Relaxed structures from a DFT study of the Frank partial of vacancy type in ZnSe (F-43m)

They can include metastable forms and reference structures, such as a clean host or a free molecule. Learned potentials proposed many of the starting structures, and made any amorphous part.

A clean dipole's atoms and cell (154 Se and 154 Zn atoms), relaxed in r2SCAN:
308
Lattice="22.1055 -20.9208 -2.0351 19.7559 20.9208 1.7261 0 0 8.0139" pbc="T T T"
Se 35.34 -3.786 -0.265
Zn 30.741 -3.326 -0.276
Zn 37.651 -2.884 -0.264
Se 17.208 -1.982 -0.253
Se 37.645 -0.408 -0.282
Se 30.891 -11.125 -0.177
Se 33.097 -7.365 -0.232
Zn 28.581 -7.222 -0.183
Zn 35.332 -6.278 -0.245
Se 28.658 -4.759 -0.183
Zn 23.936 -4.418 -0.165
Se 23.892 -2.005 -0.195
Zn 19.472 -1.186 -0.222
Zn 26.147 -1.174 -0.158
Zn 23.893 -14.03 -0.064
Se 23.95 -11.583 -0.082
Zn 26.261 -10.697 -0.127
Se 26.321 -8.247 -0.146
Zn 21.616 -7.647 -0.096
Se 21.634 -5.223 -0.131
Zn 17.033 -4.367 -0.055
Se 19.13 -18.049 0.002
Zn 21.491 -17.282 -0.016
Se 21.551 -14.834 -0.026
Zn 16.841 -13.927 0.016
Se 16.868 -11.466 0.038
Zn 19.242 -10.823 -0.024
Se 19.279 -8.392 -0.033
Se 2.841 -0.399 0.043
Zn 0.509 0.398 0.034
Zn 12.257 -10.115 0.051
Se 12.192 -7.625 0.086
Zn 14.607 -7.221 0.11
Zn 7.615 -6.264 0.072
Se 7.621 -3.77 0.099
Se 9.793 -0.414 0.069
Zn 7.508 0.44 0.075
Zn 9.994 -3.015 0.168
Se 14.639 -4.785 0.297
Zn 28.235 1.811 0.74
Se 16.09 1.212 1.462
Se 13.82 -1.624 1.616
Se 31.93 -4.082 1.733
Zn 34.158 -2.974 1.736
Zn 16.171 -1.158 1.748
Se 34.168 -0.448 1.695
Se 41.17 -0.397 1.729
Zn 31.868 0.424 1.68
Zn 38.836 0.409 1.723
Zn 18.313 2.053 1.689
Zn 34.17 3.817 1.743
Zn 29.701 -10.398 1.829
Se 29.774 -7.919 1.818
Zn 31.908 -6.614 1.77
Se 25.135 -5.118 1.838
Zn 27.406 -4.193 1.828
Se 20.536 -2.015 1.785
Se 27.377 -1.777 1.84
Zn 22.803 -1.203 1.805
Se 22.68 1.214 1.773
Zn 24.935 2.006 1.768
Se 31.817 3.03 1.769
Se 18.015 4.44 1.782
Se 24.906 4.416 1.814
Zn 13.196 4.598 1.776
Zn 20.316 5.252 1.799
Se 34.231 6.323 1.75
Se 13.267 7.097 1.797
Se 27.295 7.374 1.831
Se 20.269 7.671 1.799
Zn 29.723 7.74 1.767
Zn 15.512 8.175 1.795
Zn 22.605 8.427 1.806
Se 29.644 10.234 1.778
Se 15.565 10.642 1.799
Se 22.611 10.857 1.798
Zn 10.948 11.048 1.816
Zn 24.984 11.531 1.801
Zn 17.869 11.556 1.796
Se 17.907 14.01 1.788
Se 24.992 13.983 1.795
Zn 20.245 14.829 1.789
Se 20.272 17.279 1.78
Zn 22.631 18.06 1.788
Se 25.081 -14.798 1.937
Zn 27.395 -13.908 1.893
Se 27.45 -11.443 1.874
Zn 22.758 -10.832 1.925
Se 22.801 -8.396 1.904
Zn 25.112 -7.548 1.86
Se 18.168 -5.171 1.943
Zn 20.492 -4.433 1.874
Se 11.049 3.268 1.87
Zn 27.271 4.955 1.862
Se 6.475 6.243 1.923
Zn 8.725 7.302 1.867
Se 22.685 -18.066 1.986
Zn 25.029 -17.253 1.961
Se 18.002 -14.772 2.015
Zn 20.366 -14.052 1.981
Se 20.417 -11.61 1.976
Se 13.359 -11.1 2.05
Zn 18.13 -7.584 1.975
Zn 4.03 0.412 2.045
Zn 10.863 0.703 1.955
Se 4.111 2.879 1.991
Zn 6.433 3.762 1.956
Zn 15.744 -10.564 2.05
Se 15.738 -8.117 2.099
Se 8.723 -7.229 2.073
Zn 11.089 -6.619 2.1
Se 4.072 -3.667 2.07
Zn 6.435 -2.901 2.094
Se 6.346 -0.414 2.077
Zn 29.006 0.08 2.114
Se 11.055 -4.099 2.185
Zn 13.494 -3.868 2.401
Se 12.964 0.103 2.989
Zn 14.813 1.675 3.425
Se 35.34 -3.786 3.742
Zn 30.742 -3.329 3.731
Zn 37.651 -2.884 3.743
Se 30.784 -0.745 3.662
Se 37.645 -0.408 3.725
Zn 35.324 0.439 3.706
Se 19.376 1.228 3.697
Se 35.337 2.93 3.742
Zn 37.7 3.69 3.734
Se 30.891 -11.125 3.831
Se 33.097 -7.364 3.775
Zn 28.581 -7.222 3.824
Zn 35.331 -6.278 3.762
Se 28.658 -4.76 3.824
Zn 23.936 -4.418 3.842
Se 17.208 -1.982 3.754
Se 23.891 -2.005 3.812
Zn 19.472 -1.186 3.785
Zn 26.146 -1.174 3.848
Se 26.034 1.23 3.782
Zn 21.625 2.052 3.772
Se 14.474 4.05 3.764
Zn 30.823 4.189 3.787
Se 21.472 4.468 3.803
Zn 16.75 5.05 3.786
Zn 23.781 5.223 3.817
Se 30.812 6.725 3.766
Zn 33.163 7.337 3.757
Se 16.737 7.493 3.797
Se 23.773 7.639 3.811
Zn 12.077 7.815 3.806
Zn 26.15 8.232 3.833
Zn 19.047 8.375 3.802
Se 12.136 10.309 3.817
Se 26.136 10.672 3.806
Se 19.073 10.817 3.8
Zn 28.534 11.204 3.785
Zn 14.375 11.389 3.803
Zn 21.412 11.616 3.801
Se 14.411 13.866 3.794
Se 21.443 14.06 3.793
Zn 16.715 14.779 3.791
Zn 23.806 14.798 3.798
Se 16.734 17.24 3.777
Zn 19.075 18.064 3.781
Zn 23.893 -14.03 3.943
Se 23.95 -11.583 3.925
Zn 26.261 -10.698 3.88
Se 26.321 -8.247 3.861
Zn 21.616 -7.647 3.911
Se 21.634 -5.223 3.876
Zn 9.853 4.044 3.881
Se 28.39 4.057 3.88
Se 9.913 6.553 3.868
Se 19.13 -18.049 4.009
Zn 21.491 -17.282 3.991
Se 21.551 -14.834 3.981
Zn 16.841 -13.927 4.023
Se 16.869 -11.466 4.045
Zn 19.242 -10.823 3.983
Se 19.279 -8.392 3.974
Zn 17.033 -4.367 3.952
Se 2.841 -0.399 4.05
Zn 0.509 0.398 4.041
Se 7.609 2.953 3.959
Zn 12.257 -10.115 4.058
Se 12.192 -7.625 4.093
Zn 14.607 -7.221 4.117
Zn 7.615 -6.264 4.079
Se 7.621 -3.77 4.106
Se 9.793 -0.414 4.076
Zn 7.508 0.44 4.082
Zn 9.994 -3.015 4.176
Se 14.639 -4.785 4.304
Zn 28.236 1.809 4.734
Se 16.09 1.212 5.47
Se 13.819 -1.624 5.623
Se 31.93 -4.082 5.741
Zn 34.158 -2.974 5.743
Se 34.167 -0.448 5.703
Se 41.17 -0.397 5.736
Zn 31.867 0.424 5.688
Zn 38.836 0.409 5.73
Zn 18.313 2.053 5.696
Zn 34.17 3.817 5.75
Zn 29.701 -10.398 5.836
Se 29.774 -7.919 5.826
Zn 31.908 -6.614 5.778
Se 25.135 -5.118 5.845
Zn 27.406 -4.193 5.835
Se 20.536 -2.015 5.792
Se 27.376 -1.777 5.847
Zn 16.171 -1.158 5.755
Zn 22.803 -1.203 5.812
Se 22.681 1.213 5.78
Zn 24.936 2.006 5.777
Se 31.817 3.03 5.776
Se 18.015 4.44 5.789
Se 24.906 4.416 5.821
Zn 13.196 4.598 5.783
Zn 20.316 5.252 5.806
Se 34.231 6.323 5.757
Se 13.267 7.097 5.804
Se 27.296 7.373 5.839
Se 20.269 7.671 5.806
Zn 29.723 7.739 5.774
Zn 15.512 8.175 5.802
Zn 22.605 8.427 5.813
Se 29.644 10.234 5.784
Se 15.565 10.642 5.806
Se 22.611 10.857 5.805
Zn 10.948 11.048 5.822
Zn 24.984 11.531 5.808
Zn 17.869 11.556 5.803
Se 17.908 14.01 5.795
Se 24.992 13.983 5.802
Zn 20.245 14.829 5.796
Se 20.272 17.279 5.787
Zn 22.631 18.06 5.795
Se 25.081 -14.798 5.944
Zn 27.395 -13.908 5.9
Se 27.45 -11.443 5.881
Zn 22.758 -10.832 5.932
Se 22.801 -8.396 5.911
Zn 25.112 -7.548 5.867
Zn 20.492 -4.433 5.881
Se 11.049 3.268 5.877
Zn 27.271 4.954 5.87
Se 6.475 6.243 5.93
Zn 8.725 7.302 5.874
Se 22.685 -18.066 5.993
Zn 25.029 -17.253 5.968
Se 18.002 -14.772 6.022
Zn 20.366 -14.052 5.988
Se 20.417 -11.61 5.983
Zn 18.13 -7.584 5.982
Se 18.168 -5.171 5.95
Zn 10.864 0.704 5.962
Se 4.111 2.879 5.998
Zn 6.433 3.762 5.963
Se 13.359 -11.1 6.057
Zn 15.744 -10.564 6.057
Se 15.738 -8.118 6.106
Se 8.723 -7.229 6.08
Zn 11.089 -6.619 6.107
Se 4.072 -3.667 6.077
Zn 6.435 -2.901 6.101
Se 6.346 -0.414 6.084
Zn 29.006 0.082 6.112
Zn 4.03 0.412 6.052
Se 11.055 -4.099 6.192
Zn 13.494 -3.868 6.408
Se 12.964 0.103 6.997
Zn 14.813 1.675 7.432
Se 30.779 -0.741 7.67
Zn 35.324 0.439 7.712
Se 19.376 1.228 7.704
Se 35.337 2.93 7.749
Zn 37.7 3.69 7.741
Se 26.038 1.23 7.789
Zn 21.624 2.053 7.779
Se 14.474 4.051 7.771
Zn 30.823 4.189 7.794
Se 21.472 4.468 7.81
Zn 16.75 5.05 7.793
Zn 23.78 5.223 7.824
Se 30.812 6.725 7.773
Zn 33.163 7.337 7.764
Se 16.737 7.493 7.804
Se 23.773 7.64 7.818
Zn 12.077 7.815 7.813
Zn 26.15 8.232 7.839
Zn 19.047 8.375 7.809
Se 12.136 10.309 7.824
Se 26.136 10.673 7.813
Se 19.073 10.817 7.807
Zn 28.534 11.204 7.791
Zn 14.375 11.389 7.81
Zn 21.412 11.616 7.808
Se 14.411 13.866 7.801
Se 21.443 14.059 7.8
Zn 16.715 14.779 7.797
Zn 23.806 14.798 7.805
Se 16.734 17.24 7.784
Zn 19.075 18.064 7.788
Zn 9.853 4.044 7.888
Se 28.391 4.054 7.888
Se 9.913 6.553 7.874
Se 7.609 2.953 7.966

A clean dipole's atoms and cell (154 Se and 154 Zn atoms), relaxed in r2SCAN:
308
Lattice="21.2745 -21.2413 -2.0139 20.2048 21.2413 2.019 0 0 8.0139" pbc="T T T"
Se 12.411 -7.922 -0.051
Zn 10.267 -3.444 -0.065
Se 19.121 -18.312 -0.018
Zn 21.505 -17.572 -0.016
Se 21.59 -15.11 -0.015
Zn 23.943 -14.349 -0.013
Zn 16.989 -14.057 -0.013
Se 23.983 -11.881 -0.009
Se 17.008 -11.609 -0.014
Zn 26.298 -11.062 -0.008
Zn 19.36 -10.946 -0.01
Zn 12.411 -10.36 -0.03
Se 26.327 -8.59 -0.003
Se 19.374 -8.502 -0.003
Zn 21.697 -7.778 0
Zn 28.566 -7.622 -0.006
Zn 14.786 -7.378 -0.033
Se 33.099 -7.345 -0.001
Zn 7.845 -6.55 -0.008
Zn 35.319 -6.17 0
Se 21.691 -5.334 0.012
Se 28.624 -5.175 0.001
Se 14.824 -4.951 -0.045
Zn 23.982 -4.568 0.009
Zn 17.167 -4.337 -0.003
Se 7.891 -4.093 0.002
Zn 30.514 -3.57 0.001
Se 35.332 -3.646 0
Zn 3.349 -2.944 -0.009
Zn 37.726 -2.799 -0.001
Se 24.029 -2.133 0.02
Se 17.263 -1.913 -0.002
Zn 26.299 -1.362 0.014
Zn 19.561 -1.169 0.015
Se 3.51 -0.474 -0.019
Se 37.839 -0.322 -0.002
Zn 8.404 0.105 0.071
Zn 15.11 2.129 0.233
Zn 12.559 -0.804 0.255
Se 12.816 1.582 1.041
Zn 29.64 -1.577 1.247
Zn 11.303 -6.971 1.943
Se 11.313 -4.547 1.924
Se 22.671 -18.394 1.989
Zn 17.98 -17.454 1.988
Se 25.108 -15.15 1.991
Se 18.083 -14.988 1.987
Zn 20.443 -14.276 1.99
Zn 27.442 -14.313 1.992
Se 20.486 -11.819 1.992
Se 27.487 -11.802 1.995
Se 13.523 -11.285 1.977
Zn 22.821 -11.078 1.996
Zn 15.893 -10.694 1.986
Zn 29.684 -10.657 1.984
Se 22.834 -8.625 2.001
Se 15.898 -8.254 1.988
Se 29.811 -8.156 2
Zn 25.139 -7.849 2.001
Zn 18.249 -7.625 1.998
Se 8.919 -7.528 1.991
Zn 31.865 -6.719 1.97
Se 25.105 -5.406 2.007
Se 18.272 -5.188 2.011
Zn 27.345 -4.557 1.953
Zn 20.583 -4.464 2.014
Zn 13.703 -4.163 1.98
Se 31.919 -4.057 1.975
Se 4.475 -3.816 1.994
Zn 6.873 -3.073 2.006
Zn 34.21 -2.791 2.021
Se 27.437 -2.154 2.033
Se 20.647 -2.024 2.03
Zn 22.939 -1.263 2.025
Zn 16.175 -1.11 2.023
Se 7.044 -0.582 2.026
Se 34.294 -0.252 2.012
Zn 4.766 0.314 1.982
Zn 39.116 0.467 1.991
Se 30.067 0.635 2.031
Se 23.067 1.166 2.023
Zn 25.379 1.902 1.989
Zn 18.68 2.128 2.039
Se 4.973 2.801 2.004
Zn 7.376 3.599 2.017
Se 32.401 3.575 2.03
Zn 34.781 4.105 2.017
Se 11.799 4.249 1.98
Se 25.46 4.318 2.012
Se 18.625 4.558 2.028
Zn 27.827 4.885 2.035
Zn 14.034 5.255 2.03
Zn 20.922 5.324 2.019
Se 7.359 6.153 2.012
Se 34.828 6.559 2.003
Se 27.856 7.321 2.012
Zn 9.523 7.408 2.019
Se 14.014 7.679 2.012
Se 20.926 7.762 2.015
Zn 30.231 7.896 1.996
Zn 23.259 8.484 2.015
Zn 16.295 8.582 2.014
Se 9.626 9.944 2.011
Se 30.231 10.338 2.001
Se 23.282 10.926 2.011
Se 16.327 11.041 2.012
Zn 11.706 11.34 2.013
Zn 25.645 11.59 2.007
Zn 18.655 11.859 2.012
Se 25.676 14.041 2.006
Se 18.707 14.318 2.012
Zn 21.068 15.087 2.01
Se 21.163 17.544 2.011
Se 13.858 -1.763 2.07
Se 16.431 1.297 2.072
Zn 32.387 1.199 2.667
Se 10.366 -1.172 3.41
Se 12.907 1.526 3.463
Zn 10.252 -3.496 3.948
Se 19.122 -18.312 3.995
Zn 21.507 -17.572 3.995
Se 21.591 -15.111 3.995
Zn 23.945 -14.35 3.998
Zn 16.989 -14.057 3.988
Se 23.983 -11.883 4
Se 17.01 -11.61 3.985
Zn 26.3 -11.067 4.003
Zn 19.361 -10.945 3.994
Zn 12.411 -10.354 3.98
Se 26.321 -8.596 4.008
Se 19.377 -8.501 3.996
Se 12.408 -7.914 3.958
Zn 21.701 -7.776 4.003
Zn 28.559 -7.637 4.008
Zn 14.783 -7.368 4.004
Se 33.06 -7.303 4.004
Zn 7.834 -6.565 3.998
Zn 35.306 -6.182 4.006
Se 21.703 -5.331 4.011
Se 28.519 -5.18 4.013
Se 14.814 -4.939 4.028
Zn 23.995 -4.563 4.011
Zn 17.16 -4.334 4.022
Zn 30.704 -4.262 4.009
Se 7.871 -4.113 4.008
Se 35.355 -3.663 4.007
Zn 3.346 -2.945 3.997
Zn 37.747 -2.811 4.006
Se 24.057 -2.13 4.017
Zn 26.32 -1.306 4.015
Zn 19.551 -1.163 4.039
Zn 12.648 -0.837 4.042
Se 3.503 -0.474 3.987
Se 37.891 -0.338 4.005
Zn 1.195 0.383 3.997
Zn 35.603 0.544 4.007
Se 26.476 1.077 4.015
Zn 28.848 1.5 4.013
Zn 15.2 2.116 3.985
Se 8.554 2.755 4.027
Se 35.813 3.056 4.007
Zn 3.787 3.612 4.001
Se 28.954 3.949 4.014
Se 15.212 4.543 4.025
Se 22.027 4.456 4.026
Zn 31.322 4.571 4.011
Zn 24.345 5.174 4.02
Zn 17.477 5.376 4.028
Se 10.726 6.779 4.023
Se 31.335 6.995 4.01
Zn 33.729 7.509 4.003
Se 24.379 7.606 4.016
Se 17.469 7.815 4.018
Zn 12.767 8.194 4.038
Zn 26.741 8.231 4.013
Zn 19.785 8.596 4.02
Se 12.895 10.711 4.026
Se 26.749 10.671 4.011
Se 19.81 11.045 4.017
Zn 29.124 11.267 4.009
Zn 15.139 11.775 4.02
Zn 22.156 11.793 4.015
Se 22.21 14.244 4.014
Se 15.202 14.273 4.018
Zn 24.582 14.965 4.011
Zn 17.545 15.125 4.016
Se 17.615 17.596 4.01
Zn 20.008 18.379 4.013
Se 20.15 20.844 4.009
Se 17.253 -1.908 4.059
Zn 8.427 0.09 4.076
Se 19.673 1.27 4.088
Zn 21.978 2.022 4.05
Zn 10.704 4.042 4.144
Zn 32.384 1.198 5.356
Se 11.32 -4.526 5.944
Se 22.677 -18.394 5.997
Zn 17.975 -17.448 5.995
Se 25.116 -15.15 6
Se 18.079 -14.982 5.994
Zn 20.44 -14.273 5.997
Zn 27.456 -14.317 6.004
Se 20.484 -11.815 5.999
Se 27.492 -11.806 6.006
Se 13.521 -11.296 5.982
Zn 22.819 -11.075 6.002
Zn 15.894 -10.718 5.992
Zn 29.696 -10.678 6.009
Se 22.831 -8.621 6.009
Se 15.911 -8.283 5.99
Se 29.818 -8.169 6.008
Zn 25.135 -7.845 6.011
Zn 18.258 -7.639 6.003
Se 8.929 -7.513 5.999
Zn 11.316 -6.954 5.958
Zn 31.866 -6.723 6.04
Se 25.101 -5.402 6.019
Se 18.286 -5.206 6.013
Zn 20.593 -4.473 6.016
Se 31.92 -4.06 6.043
Zn 13.676 -3.972 6.005
Se 4.472 -3.817 6.001
Zn 6.87 -3.078 6.012
Zn 34.209 -2.792 5.993
Se 27.429 -2.15 6.002
Se 20.666 -2.037 6.029
Zn 22.954 -1.271 6.021
Zn 16.103 -1.05 6.037
Se 7.046 -0.588 6.028
Se 34.294 -0.253 6.002
Zn 4.767 0.309 5.985
Zn 39.116 0.468 6.019
Se 30.063 0.639 6
Se 23.106 1.156 6.037
Se 4.961 2.798 6.006
Zn 7.354 3.582 6.021
Se 32.4 3.575 5.992
Zn 34.781 4.105 5.997
Se 25.466 4.319 6.025
Se 18.599 4.548 6.033
Zn 27.832 4.888 5.994
Zn 13.91 5.081 6.031
Zn 20.905 5.305 6.028
Se 7.347 6.153 6.006
Se 34.828 6.559 6.004
Se 27.859 7.324 6.014
Zn 9.474 7.468 5.97
Se 14.011 7.552 6.021
Se 20.919 7.749 6.022
Zn 30.233 7.899 6.025
Zn 16.267 8.536 6.024
Zn 23.251 8.476 6.017
Se 9.611 9.981 6.002
Se 30.232 10.341 6.017
Se 23.277 10.917 6.017
Se 16.318 11.01 6.021
Zn 11.69 11.386 6.014
Zn 25.64 11.581 6.016
Zn 18.643 11.847 6.02
Se 25.667 14.03 6.015
Se 18.703 14.311 6.019
Zn 21.065 15.085 6.018
Se 21.158 17.543 6.018
Zn 27.341 -4.553 6.07
Se 13.743 -1.532 6.114
Se 16.137 1.379 6.117
Zn 25.409 1.904 6.055
Zn 18.464 2.114 6.061
Se 12.018 3.568 6.084
Zn 29.635 -1.573 6.78
Se 10.375 -1.096 7.403
Zn 10.605 4.276 7.878
Zn 1.204 0.383 8.004
Zn 35.54 0.609 8.014
Se 26.559 1.043 8.034
Se 19.68 1.265 8.013
Zn 28.955 1.613 8.025
Zn 21.975 2.024 8.019
Se 8.553 2.8 8.026
Se 35.797 3.088 8.014
Zn 3.793 3.612 8.015
Se 28.935 4.015 8.022
Se 15.202 4.538 8.05
Se 22.031 4.459 8.029
Zn 31.319 4.494 8.018
Zn 24.349 5.188 8.025
Zn 17.476 5.362 8.041
Se 10.672 6.863 7.97
Se 31.348 6.945 8.017
Zn 33.729 7.498 8.01
Se 24.378 7.616 8.023
Se 17.467 7.805 8.029
Zn 12.773 8.2 7.998
Zn 26.743 8.227 8.02
Zn 19.782 8.592 8.024
Se 12.891 10.716 8.009
Se 26.754 10.671 8.019
Se 19.808 11.042 8.023
Zn 29.125 11.283 8.018
Zn 15.136 11.777 8.02
Zn 22.154 11.79 8.021
Se 22.209 14.242 8.021
Se 15.201 14.275 8.022
Zn 24.58 14.964 8.018
Zn 17.545 15.126 8.022
Se 17.616 17.596 8.029
Zn 20.008 18.379 8.024
Se 20.15 20.844 8.024
